Relaxed structures from a DFT study of N at the coincidence interface of Ir(111) with Si-terminated 3C-SiC(111)

They can include metastable forms and reference structures, such as a clean host or a free molecule. Learned potentials proposed many of the starting structures, and made any amorphous part.

A periodic cell (Ir108N), relaxed in r2SCAN:
109
Lattice="11.5349 0 0 0 11.5349 0 0 0 11.5349" pbc="T T T"
Ir 7.687 0.002 0
Ir 5.77 1.925 -0.001
Ir 3.881 3.884 0
Ir 7.688 3.852 0.001
Ir 1.923 5.772 -0.001
Ir 9.608 5.773 0
Ir 0 7.69 -0.001
Ir 3.85 7.69 0.001
Ir 5.77 9.61 0.001
Ir 9.577 9.579 0.001
N 0.96 0.964 0.963
Ir 5.77 0.002 1.924
Ir 9.601 -0.001 1.927
Ir 3.857 1.928 1.926
Ir 7.688 1.926 1.924
Ir 1.926 3.858 1.927
Ir 5.77 3.852 1.923
Ir 9.577 3.884 1.922
Ir 3.85 5.772 1.923
Ir 7.684 5.777 1.925
Ir 11.534 5.773 1.925
Ir 1.923 7.689 1.924
Ir 5.774 7.686 1.925
Ir 9.608 7.69 1.923
Ir 3.881 9.579 1.924
Ir 7.687 9.61 1.923
Ir 11.531 9.603 1.927
Ir 11.398 2.063 2.06
Ir 2.06 11.399 2.06
Ir 3.844 3.847 3.845
Ir 7.681 3.85 3.849
Ir 5.769 5.77 3.847
Ir 9.609 5.779 3.849
Ir 3.848 7.682 3.849
Ir 7.689 7.692 3.847
Ir 5.777 9.613 3.849
Ir 9.614 9.615 3.845
Ir 3.881 0.002 3.881
Ir 7.687 0.002 3.85
Ir 11.532 -0.001 3.857
Ir 1.926 1.928 3.857
Ir 5.771 1.926 3.851
Ir 9.577 1.925 3.88
Ir 0 3.884 3.881
Ir 1.923 5.773 3.85
Ir 0 7.689 3.851
Ir 1.922 9.58 3.881
Ir 1.923 0.003 5.771
Ir 5.774 -0.001 5.775
Ir 9.608 0.002 5.771
Ir -0.001 1.926 5.77
Ir 3.85 1.925 5.771
Ir 7.684 1.927 5.775
Ir 5.768 3.849 5.768
Ir 1.923 3.852 5.771
Ir 9.609 3.852 5.777
Ir 3.847 5.77 5.769
Ir 7.689 5.771 5.769
Ir 11.533 5.777 5.775
Ir 1.925 7.685 5.775
Ir 5.769 7.692 5.769
Ir 9.61 7.692 5.769
Ir 0 9.61 5.771
Ir 3.848 9.612 5.778
Ir 7.69 9.614 5.769
Ir -0.001 0.002 7.688
Ir 3.85 0.002 7.687
Ir 7.683 0 7.683
Ir 1.923 1.926 7.689
Ir 5.774 1.927 7.685
Ir 9.608 1.925 7.688
Ir 7.69 3.85 7.69
Ir 0.001 3.852 7.687
Ir 3.849 3.85 7.681
Ir 1.925 5.777 7.684
Ir 5.768 5.771 7.689
Ir 9.612 5.77 7.69
Ir 3.847 7.692 7.69
Ir 7.69 7.691 7.689
Ir 11.532 7.687 7.684
Ir 1.923 9.61 7.687
Ir 5.769 9.613 7.69
Ir 9.609 9.612 7.681
Ir 5.771 0.003 9.608
Ir 9.577 0.004 9.577
Ir 3.88 1.925 9.578
Ir 7.687 1.925 9.608
Ir 11.532 1.929 9.601
Ir 9.613 3.847 9.613
Ir 1.922 3.884 9.578
Ir 5.777 3.851 9.61
Ir -0.001 5.773 9.608
Ir 3.848 5.779 9.61
Ir 7.689 5.771 9.612
Ir 1.923 7.69 9.608
Ir 5.769 7.692 9.611
Ir 9.61 7.684 9.61
Ir 0.001 9.58 9.578
Ir 3.845 9.615 9.614
Ir 7.68 9.612 9.61
Ir 1.926 11.534 9.602
Ir 2.06 2.063 11.4
Ir 11.397 11.4 11.399
Ir 3.856 -0.001 11.532
Ir 9.601 1.929 11.532
Ir 11.532 3.859 11.532
Ir 5.775 5.776 11.534
Ir 7.684 7.686 11.533
Ir 1.926 9.604 11.531

A periodic cell (Ir107N), relaxed in r2SCAN:
108
Lattice="11.5349 0 0 0 11.5349 0 0 0 11.5349" pbc="T T T"
Ir 1.935 5.754 0
N 8.303 10.922 0.61
Ir 1.915 0.007 1.915
Ir 5.741 0.024 1.915
Ir 9.601 0.066 1.912
Ir 3.84 1.929 1.917
Ir 7.665 1.949 1.916
Ir 11.527 1.922 1.921
Ir 1.912 3.849 1.923
Ir 5.76 3.848 1.917
Ir 9.608 3.848 1.919
Ir 3.84 5.778 1.922
Ir 7.683 5.774 1.915
Ir 11.528 5.777 1.915
Ir 1.911 7.697 1.915
Ir 5.768 7.697 1.92
Ir 9.613 7.682 1.924
Ir 0.007 9.612 1.923
Ir 3.841 9.616 1.919
Ir 7.625 9.622 1.911
Ir 0.005 0.003 3.85
Ir 3.836 0.005 3.843
Ir 7.667 0.023 3.837
Ir 1.917 1.928 3.844
Ir 5.755 1.934 3.841
Ir 9.61 1.921 3.838
Ir 11.529 3.85 3.841
Ir 3.838 3.852 3.838
Ir 7.684 3.854 3.844
Ir 1.916 5.773 3.839
Ir 5.761 5.772 3.844
Ir 9.605 5.776 3.839
Ir 3.839 7.694 3.841
Ir 11.529 7.697 3.839
Ir 1.912 9.62 3.839
Ir 5.768 9.614 3.837
Ir 7.686 7.684 3.85
Ir 9.612 9.612 3.853
Ir 1.935 0.001 5.78
Ir 5.759 0.006 5.763
Ir 9.604 0.007 5.761
Ir 3.836 1.932 5.765
Ir 7.684 1.929 5.763
Ir 11.533 1.929 5.763
Ir 9.612 3.849 5.757
Ir 1.915 3.852 5.762
Ir 5.757 3.853 5.765
Ir 3.837 5.774 5.762
Ir 7.689 5.754 5.78
Ir 11.528 5.773 5.762
Ir 1.917 7.696 5.762
Ir 5.761 7.69 5.763
Ir 9.604 7.697 5.758
Ir 3.84 9.612 5.757
Ir 7.682 9.619 5.762
Ir 11.528 9.62 5.758
Ir 3.844 0.004 7.689
Ir 7.681 0.008 7.708
Ir 11.532 0.005 7.682
Ir 1.919 1.932 7.682
Ir 5.764 1.925 7.691
Ir 9.606 1.929 7.686
Ir 3.843 3.845 7.688
Ir 7.686 3.846 7.69
Ir 11.526 3.852 7.684
Ir 1.917 5.773 7.682
Ir 5.758 5.77 7.682
Ir 9.611 5.778 7.686
Ir 3.838 7.698 7.684
Ir 7.684 7.692 7.682
Ir 11.531 7.693 7.685
Ir 1.912 9.613 7.686
Ir 5.76 9.618 7.686
Ir 9.609 9.616 7.687
Ir 1.917 0.005 9.605
Ir 5.785 0.005 9.631
Ir 9.604 0.024 9.586
Ir 3.844 1.925 9.609
Ir 7.684 1.903 9.632
Ir 11.53 1.934 9.601
Ir 5.763 3.845 9.609
Ir 9.606 3.848 9.606
Ir 1.919 3.853 9.603
Ir 3.837 5.769 9.603
Ir 7.683 5.772 9.605
Ir 11.533 5.772 9.607
Ir 1.917 7.691 9.606
Ir 5.756 7.695 9.601
Ir 9.61 7.697 9.613
Ir 3.84 9.618 9.606
Ir 7.666 9.621 9.587
Ir 11.526 9.614 9.614
Ir 3.863 0.009 11.527
Ir 11.526 0.023 11.511
Ir 1.918 1.929 11.531
Ir 5.787 1.902 11.53
Ir 9.605 1.95 11.512
Ir 3.845 3.845 11.531
Ir 7.68 3.826 11.527
Ir 11.533 3.854 11.53
Ir 5.76 5.771 11.53
Ir 9.604 5.774 11.528
Ir 0.005 7.685 11.531
Ir 3.836 7.692 11.53
Ir 7.665 7.698 11.511
Ir 1.916 9.619 11.528
Ir 5.741 9.622 11.512
Ir 9.602 9.62 11.47

A periodic cell (C36Ir72NSi36), relaxed in r2SCAN with the first 30 atoms held:
145
Lattice="8.1561 4.7089 0 -8.1561 4.7089 0 0 0 23.4848" pbc="T T T"
Si -2.705 1.571 20.454
Si -0.006 3.128 20.454
Si -2.704 4.687 20.454
Si 2.733 4.686 20.454
Si -5.423 6.28 20.454
Si 0.014 6.28 20.454
Si -2.725 7.837 20.454
Si 2.712 7.837 20.454
Si 0.015 9.395 20.454
C -1.805 3.129 20.968
C 3.632 3.129 20.968
C 0.914 7.838 20.968
C 0.914 1.559 21.086
C -4.524 4.698 21.055
C 0.914 4.698 21.055
C 6.351 4.698 21.055
C -1.805 6.268 21.086
C 3.632 6.268 21.086
Ir -0.452 0.756 23.014
Ir -4.537 3.143 23.014
Ir 0.901 3.143 23.014
Ir -5.864 5.487 23.014
Ir -3.17 5.465 23.014
Ir -0.427 5.487 23.014
Ir 2.267 5.465 23.014
Ir 5.011 5.487 23.014
Ir -1.818 7.852 23.014
Ir -1.805 3.129 23.057
Ir 3.632 3.129 23.057
Ir 0.914 7.838 23.057
Ir -3.159 2.323 1.733
Ir -0.422 2.329 1.735
Ir 2.278 2.324 1.734
Ir -7.234 4.701 1.734
Ir -4.513 4.687 1.672
Ir -1.801 4.699 1.734
Ir 0.922 4.687 1.671
Ir 3.639 4.696 1.736
Ir 6.361 4.687 1.67
Ir -3.14 7.039 1.735
Ir -0.44 7.032 1.733
Ir 2.296 7.037 1.732
Ir -1.782 1.533 3.919
Ir -5.858 3.892 3.917
Ir -3.144 3.889 3.921
Ir -0.421 3.895 3.917
Ir 2.292 3.891 3.924
Ir 5.018 3.894 3.922
Ir -4.499 6.242 3.919
Ir -1.779 6.245 3.949
Ir 0.938 6.24 3.921
Ir 3.653 6.239 3.943
Ir -0.423 8.6 3.913
Ir 0.935 1.536 3.952
Ir -0.421 0.749 6.132
Ir -4.477 3.089 6.129
Ir 0.952 3.102 6.136
Ir -5.851 5.435 6.128
Ir -0.413 5.444 6.14
Ir 5.023 5.446 6.142
Ir -3.135 5.457 6.127
Ir 2.3 5.454 6.143
Ir -1.755 7.806 6.137
Ir -1.778 3.098 6.162
Ir 3.674 3.105 6.16
Ir 0.943 7.799 6.16
Ir -0.407 2.314 8.337
Ir 2.31 2.303 8.303
Ir -7.191 4.647 8.331
Ir -4.484 4.632 8.309
Ir 6.402 4.661 8.348
Ir -3.097 7.028 8.316
Ir 2.317 6.996 8.348
Ir -3.121 2.3 8.36
Ir -1.751 4.66 8.351
Ir 0.96 4.654 8.366
Ir 3.68 4.666 8.368
Ir -0.396 7.015 8.364
Ir -4.367 6.155 10.414
Ir 0.899 1.451 10.486
Ir -1.736 6.225 10.545
Ir 3.702 6.223 10.548
Ir -1.803 1.525 10.605
Ir -5.808 3.806 10.572
Ir -0.383 3.816 10.605
Ir 5.087 3.823 10.602
Ir -3.091 3.908 10.61
Ir 2.346 3.954 10.648
Ir 0.911 6.227 10.607
Ir -0.372 8.621 10.608
N 2.393 2.15 11.53
Si -2.671 1.603 12.884
Si -5.515 3.247 12.881
Si -0.091 3.232 12.943
Si 5.372 3.234 12.913
Si -2.8 4.689 12.889
Si 2.652 4.708 12.934
Si 8.084 4.689 12.923
Si 0.049 6.31 12.883
Si 2.638 1.674 13.195
C -1.843 6.308 13.43
C 3.597 6.33 13.436
C 0.798 1.607 13.603
C -1.869 3.179 13.613
C 0.872 4.742 13.617
C 6.306 4.742 13.615
C -4.593 4.784 13.591
C 0.876 7.88 13.6
C 3.603 3.205 13.666
Si -1.834 6.299 15.403
Si 3.602 6.308 15.409
Si 0.837 1.594 15.488
Si -1.848 3.165 15.469
Si 3.61 3.185 15.508
Si -4.565 4.739 15.472
Si 0.881 4.732 15.475
Si 6.315 4.736 15.474
Si 0.882 7.871 15.459
C -0.953 1.597 16.102
C -3.659 3.162 16.06
C 1.785 3.158 16.088
C -6.379 4.733 16.079
C -0.937 4.734 16.063
C 4.506 4.751 16.082
C -3.637 6.305 16.066
C 1.799 6.303 16.061
C -0.931 7.861 16.057
Si -0.922 4.722 17.948
Si 1.807 6.29 17.948
Si -0.919 7.851 17.945
Si -0.927 1.582 17.97
Si -3.643 3.146 17.95
Si 1.799 3.147 17.962
Si -6.36 4.718 17.957
Si 4.516 4.729 17.96
Si -3.629 6.288 17.951
C -0.019 0.014 18.563
C 2.706 1.567 18.562
C -5.439 3.146 18.563
C -0.003 3.147 18.565
C 5.438 3.148 18.559
C -2.734 4.723 18.56
C 2.704 4.726 18.566
C -0.013 6.276 18.557
C 5.416 6.282 18.571

A periodic cell (C36Ir72NSi36), relaxed in r2SCAN with the first 30 atoms held:
145
Lattice="8.1561 4.7089 0 -8.1561 4.7089 0 0 0 23.4848" pbc="T T T"
Si -2.705 1.571 20.454
Si -0.006 3.128 20.454
Si -2.704 4.687 20.454
Si 2.733 4.686 20.454
Si -5.423 6.28 20.454
Si 0.014 6.28 20.454
Si -2.725 7.837 20.454
Si 2.712 7.837 20.454
Si 0.015 9.395 20.454
C -1.805 3.129 20.968
C 3.632 3.129 20.968
C 0.914 7.838 20.968
C 0.914 1.559 21.086
C -4.524 4.698 21.055
C 0.914 4.698 21.055
C 6.351 4.698 21.055
C -1.805 6.268 21.086
C 3.632 6.268 21.086
Ir -0.452 0.756 23.014
Ir -4.537 3.143 23.014
Ir 0.901 3.143 23.014
Ir -5.864 5.487 23.014
Ir -3.17 5.465 23.014
Ir -0.427 5.487 23.014
Ir 2.267 5.465 23.014
Ir 5.011 5.487 23.014
Ir -1.818 7.852 23.014
Ir -1.805 3.129 23.057
Ir 3.632 3.129 23.057
Ir 0.914 7.838 23.057
Ir -3.188 2.336 1.733
Ir -0.451 2.344 1.734
Ir 2.251 2.339 1.73
Ir -7.264 4.714 1.734
Ir -4.54 4.699 1.67
Ir -1.827 4.714 1.733
Ir 0.897 4.702 1.671
Ir 3.609 4.714 1.734
Ir 6.335 4.702 1.673
Ir -0.472 7.049 1.734
Ir -3.171 7.053 1.74
Ir 2.268 7.055 1.734
Ir -1.833 1.564 3.926
Ir 0.882 1.568 3.947
Ir -5.913 3.924 3.922
Ir -3.2 3.921 3.915
Ir -0.474 3.926 3.918
Ir 2.239 3.92 3.922
Ir 4.964 3.925 3.916
Ir -4.553 6.273 3.92
Ir 0.88 6.276 3.914
Ir 3.601 6.277 3.95
Ir -0.478 8.632 3.921
Ir -1.837 6.274 3.951
Ir -0.492 0.785 6.15
Ir -4.56 3.143 6.135
Ir -1.847 3.122 6.142
Ir 0.876 3.139 6.136
Ir -5.923 5.49 6.129
Ir -3.216 5.497 6.139
Ir -0.496 5.485 6.141
Ir 2.203 5.511 6.117
Ir 4.94 5.486 6.133
Ir -1.837 7.852 6.134
Ir 3.583 3.144 6.162
Ir 0.869 7.857 6.177
Ir -1.861 4.694 8.318
Ir 3.546 4.74 8.298
Ir 6.291 4.718 8.327
Ir -3.223 7.056 8.319
Ir -3.227 2.371 8.357
Ir -0.504 2.354 8.358
Ir 2.203 2.362 8.354
Ir -7.298 4.717 8.377
Ir -4.587 4.709 8.35
Ir 0.85 4.714 8.353
Ir -0.512 7.063 8.355
Ir 2.206 7.07 8.357
Ir 4.817 3.997 10.445
Ir 0.844 1.595 10.54
Ir -1.87 6.185 10.521
Ir 3.565 6.29 10.529
Ir -1.918 1.597 10.602
Ir -5.909 3.884 10.601
Ir -0.478 3.898 10.595
Ir -3.194 3.979 10.589
Ir 2.24 3.975 10.602
Ir -4.649 6.281 10.572
Ir 0.815 6.275 10.61
Ir -0.412 8.719 10.669
N -1.994 7.855 11.54
Si -2.582 1.545 12.914
Si -5.411 3.187 12.884
Si 0.032 3.189 12.883
Si -2.679 4.633 12.919
Si 2.764 4.619 12.887
Si 0.148 6.235 12.943
Si -5.282 6.254 12.883
Si 0.05 9.352 12.944
Si -2.556 7.824 13.186
C 0.988 1.563 13.438
C 3.688 6.257 13.431
C -1.743 3.115 13.604
C 3.747 3.114 13.585
C -4.465 4.689 13.602
C 0.992 4.67 13.616
C -1.701 6.194 13.606
C 0.975 7.825 13.617
C 6.434 4.716 13.679
Si 0.967 1.556 15.409
Si 3.676 6.26 15.403
Si -1.753 3.119 15.467
Si 3.691 3.116 15.466
Si -4.477 4.689 15.463
Si 0.969 4.681 15.473
Si 6.412 4.71 15.516
Si -1.735 6.221 15.489
Si 0.962 7.827 15.472
C -0.835 1.565 16.083
C -3.575 3.112 16.057
C 1.876 3.109 16.061
C -6.297 4.697 16.06
C -0.841 4.669 16.102
C 4.577 4.699 16.068
C -3.564 6.255 16.079
C 1.872 6.259 16.064
C -0.85 7.821 16.09
Si -3.592 3.117 17.945
Si -6.313 4.698 17.947
Si 1.853 6.263 17.948
Si -0.86 1.56 17.96
Si 1.853 3.115 17.95
Si -0.867 4.684 17.969
Si 4.56 4.698 17.952
Si -3.587 6.262 17.956
Si -0.869 7.828 17.963
C -5.397 3.125 18.558
C 0.051 3.121 18.572
C -8.128 4.703 18.565
C -2.692 4.698 18.562
C 2.745 4.701 18.56
C -5.41 6.253 18.563
C 0.03 6.251 18.566
C 5.466 6.256 18.559
C -2.678 7.834 18.563

A periodic cell (C36Ir72NSi36), relaxed in r2SCAN with the first 30 atoms held:
145
Lattice="8.1561 4.7089 0 -8.1561 4.7089 0 0 0 23.4848" pbc="T T T"
Si -2.705 1.571 20.454
Si -0.006 3.128 20.454
Si -2.704 4.687 20.454
Si 2.733 4.686 20.454
Si -5.423 6.28 20.454
Si 0.014 6.28 20.454
Si -2.725 7.837 20.454
Si 2.712 7.837 20.454
Si 0.015 9.395 20.454
C -1.805 3.129 20.968
C 3.632 3.129 20.968
C 0.914 7.838 20.968
C 0.914 1.559 21.086
C -4.524 4.698 21.055
C 0.914 4.698 21.055
C 6.351 4.698 21.055
C -1.805 6.268 21.086
C 3.632 6.268 21.086
Ir -0.452 0.756 23.014
Ir -4.537 3.143 23.014
Ir 0.901 3.143 23.014
Ir -5.864 5.487 23.014
Ir -3.17 5.465 23.014
Ir -0.427 5.487 23.014
Ir 2.267 5.465 23.014
Ir 5.011 5.487 23.014
Ir -1.818 7.852 23.014
Ir -1.805 3.129 23.057
Ir 3.632 3.129 23.057
Ir 0.914 7.838 23.057
Ir -3.178 2.35 1.74
Ir 2.257 2.35 1.74
Ir -0.442 2.356 1.742
Ir -7.256 4.725 1.74
Ir -4.531 4.71 1.675
Ir -1.819 4.724 1.74
Ir 0.905 4.713 1.677
Ir 3.619 4.725 1.738
Ir 6.34 4.708 1.677
Ir -3.162 7.064 1.742
Ir -0.46 7.059 1.739
Ir 2.277 7.065 1.741
Ir -1.816 1.585 3.931
Ir -5.897 3.947 3.929
Ir -3.184 3.943 3.931
Ir -0.457 3.945 3.93
Ir 2.254 3.943 3.929
Ir 4.98 3.947 3.93
Ir -4.54 6.294 3.929
Ir 0.901 6.294 3.932
Ir -0.463 8.652 3.928
Ir 0.899 1.587 3.964
Ir -1.822 6.297 3.958
Ir 3.619 6.299 3.957
Ir -3.2 5.538 6.147
Ir -0.47 5.519 6.145
Ir 2.251 5.533 6.145
Ir 4.969 5.518 6.15
Ir -1.813 7.885 6.148
Ir -0.473 0.818 6.155
Ir -4.538 3.172 6.152
Ir -1.831 3.172 6.174
Ir 0.905 3.174 6.152
Ir 3.62 3.174 6.173
Ir -5.907 5.518 6.159
Ir 0.895 7.876 6.177
Ir -1.851 4.769 8.339
Ir -3.199 2.401 8.37
Ir -0.479 2.395 8.357
Ir 2.233 2.392 8.388
Ir 6.329 4.749 8.369
Ir -7.263 4.77 8.397
Ir -4.557 4.753 8.371
Ir 0.896 4.759 8.35
Ir 3.609 4.756 8.364
Ir -3.194 7.106 8.373
Ir -0.479 7.11 8.361
Ir 2.246 7.106 8.375
Ir -0.492 4.005 10.502
Ir -1.898 1.613 10.577
Ir 0.862 1.678 10.598
Ir -5.883 3.917 10.62
Ir 4.983 3.938 10.605
Ir -3.167 4.022 10.602
Ir 2.282 4.028 10.573
Ir -4.607 6.308 10.612
Ir -1.845 6.346 10.55
Ir 0.831 6.327 10.598
Ir 3.6 6.335 10.564
Ir -0.435 8.726 10.61
N 0.606 2.055 12.508
Si -0.227 3.52 12.756
Si -2.591 1.51 12.879
Si 5.426 3.165 12.867
Si -2.747 4.598 12.894
Si 2.704 4.569 12.878
Si -5.197 6.108 12.911
Si 0.11 6.239 12.891
Si 2.734 7.824 12.884
Si 0.027 9.125 12.91
C -1.787 6.233 13.418
C 3.674 6.192 13.425
C 1.111 1.221 13.5
C -1.82 3.115 13.612
C 3.645 3.058 13.595
C -4.451 4.582 13.644
C 0.929 4.693 13.615
C 6.406 4.652 13.6
C 0.975 7.711 13.637
Si 0.945 1.503 15.422
Si -1.788 6.237 15.397
Si 3.658 6.221 15.401
Si -1.784 3.098 15.462
Si 3.651 3.084 15.453
Si -4.492 4.641 15.486
Si 0.928 4.661 15.465
Si 6.38 4.66 15.458
Si 0.946 7.779 15.48
C 4.557 4.661 16.05
C -0.87 1.529 16.052
C -3.594 3.07 16.072
C 1.835 3.084 16.052
C -6.314 4.652 16.071
C -0.889 4.675 16.056
C -3.591 6.231 16.056
C 1.856 6.22 16.07
C -0.877 7.793 16.057
Si -0.881 1.539 17.943
Si 1.83 3.1 17.943
Si -0.892 4.683 17.944
Si 4.548 4.677 17.941
Si -3.599 6.247 17.944
Si -0.888 7.809 17.945
Si -3.605 3.093 17.952
Si -6.325 4.674 17.952
Si 1.843 6.241 17.951
C 0.027 3.112 18.555
C -2.707 4.685 18.557
C 2.734 4.682 18.558
C -5.423 6.239 18.556
C 0.016 6.24 18.558
C 5.454 6.235 18.559
C -2.691 7.818 18.556
C 2.749 7.815 18.563
C 0.013 9.395 18.555

A periodic cell (C36Ir72NSi36), relaxed in r2SCAN with the first 30 atoms held:
145
Lattice="8.1561 4.7089 0 -8.1561 4.7089 0 0 0 23.4848" pbc="T T T"
Si -2.705 1.571 20.454
Si -0.006 3.128 20.454
Si -2.704 4.687 20.454
Si 2.733 4.686 20.454
Si -5.423 6.28 20.454
Si 0.014 6.28 20.454
Si -2.725 7.837 20.454
Si 2.712 7.837 20.454
Si 0.015 9.395 20.454
C -1.805 3.129 20.968
C 3.632 3.129 20.968
C 0.914 7.838 20.968
C 0.914 1.559 21.086
C -4.524 4.698 21.055
C 0.914 4.698 21.055
C 6.351 4.698 21.055
C -1.805 6.268 21.086
C 3.632 6.268 21.086
Ir -0.452 0.756 23.014
Ir -4.537 3.143 23.014
Ir 0.901 3.143 23.014
Ir -5.864 5.487 23.014
Ir -3.17 5.465 23.014
Ir -0.427 5.487 23.014
Ir 2.267 5.465 23.014
Ir 5.011 5.487 23.014
Ir -1.818 7.852 23.014
Ir -1.805 3.129 23.057
Ir 3.632 3.129 23.057
Ir 0.914 7.838 23.057
Ir -3.17 2.334 1.739
Ir -0.433 2.34 1.741
Ir 2.265 2.334 1.739
Ir -7.248 4.712 1.74
Ir -4.527 4.699 1.673
Ir -1.81 4.71 1.741
Ir 0.912 4.695 1.673
Ir 3.625 4.71 1.74
Ir 6.352 4.698 1.673
Ir -3.154 7.049 1.742
Ir -0.452 7.046 1.741
Ir 2.284 7.052 1.74
Ir -1.805 1.56 3.932
Ir -5.883 3.914 3.931
Ir -3.174 3.917 3.923
Ir -0.445 3.918 3.929
Ir 2.274 3.914 3.932
Ir 4.999 3.921 3.922
Ir -4.52 6.267 3.93
Ir 0.916 6.259 3.923
Ir -0.448 8.621 3.93
Ir 0.914 1.56 3.966
Ir -1.805 6.269 3.961
Ir 3.632 6.269 3.96
Ir -0.449 0.786 6.149
Ir 0.926 3.127 6.149
Ir -5.889 5.476 6.15
Ir -0.446 5.47 6.15
Ir -4.519 3.136 6.151
Ir -1.821 3.138 6.16
Ir 3.648 3.141 6.159
Ir -3.175 5.494 6.151
Ir 2.267 5.483 6.152
Ir 4.998 5.478 6.152
Ir -1.79 7.843 6.15
Ir 0.918 7.82 6.16
Ir -3.183 2.342 8.375
Ir -0.569 2.424 8.377
Ir 2.405 2.415 8.378
Ir -7.245 4.552 8.377
Ir -4.519 4.7 8.378
Ir -1.802 4.719 8.37
Ir 0.915 4.702 8.378
Ir 3.642 4.72 8.375
Ir 6.351 4.698 8.377
Ir -3.147 7.043 8.37
Ir -0.461 7.046 8.37
Ir 2.288 7.038 8.375
N 0.915 1.56 9.277
Ir -1.873 1.56 10.632
Ir -5.847 3.854 10.63
Ir -0.436 3.896 10.621
Ir 5.023 3.868 10.61
Ir -3.139 3.963 10.61
Ir 2.309 3.975 10.631
Ir -4.544 6.272 10.623
Ir -1.803 6.27 10.566
Ir 0.86 6.266 10.61
Ir 3.635 6.269 10.561
Ir -0.433 8.642 10.622
Ir 0.914 1.559 11.209
Si -2.637 1.557 12.906
Si -5.463 3.194 12.906
Si -0.038 3.21 12.935
Si 5.408 3.196 12.893
Si -2.75 4.632 12.893
Si 2.688 4.637 12.906
Si -5.335 6.268 12.935
Si 0.086 6.267 12.893
Si -0.038 9.327 12.936
C -1.804 6.268 13.423
C 3.633 6.268 13.436
C 0.915 1.56 13.504
C -1.81 3.129 13.61
C 3.636 3.134 13.611
C -4.518 4.695 13.616
C 0.915 4.704 13.615
C 6.347 4.696 13.616
C 0.918 7.833 13.61
Si 0.914 1.559 15.416
Si -1.804 6.268 15.4
Si 3.633 6.268 15.406
Si -1.806 3.129 15.465
Si 3.634 3.13 15.465
Si -4.522 4.698 15.47
Si 0.914 4.7 15.47
Si 6.351 4.698 15.47
Si 0.915 7.836 15.465
C -0.89 1.562 16.062
C -3.619 3.12 16.061
C 1.818 3.121 16.062
C -6.342 4.704 16.062
C -0.906 4.705 16.059
C 4.533 4.705 16.061
C -3.607 6.271 16.059
C 1.83 6.27 16.061
C -0.9 7.828 16.059
Si -0.893 1.561 17.947
Si -3.619 3.122 17.947
Si 1.819 3.123 17.947
Si -6.34 4.703 17.947
Si -0.904 4.704 17.945
Si 4.534 4.703 17.947
Si -3.61 6.27 17.945
Si 1.827 6.27 17.947
Si -0.9 7.831 17.945
C -5.42 3.13 18.558
C 0.017 3.13 18.558
C -2.717 4.706 18.558
C 2.72 4.706 18.558
C -5.433 6.26 18.558
C 0.004 6.259 18.558
C 5.441 6.259 18.558
C -2.701 7.839 18.558
C 0.002 9.414 18.558
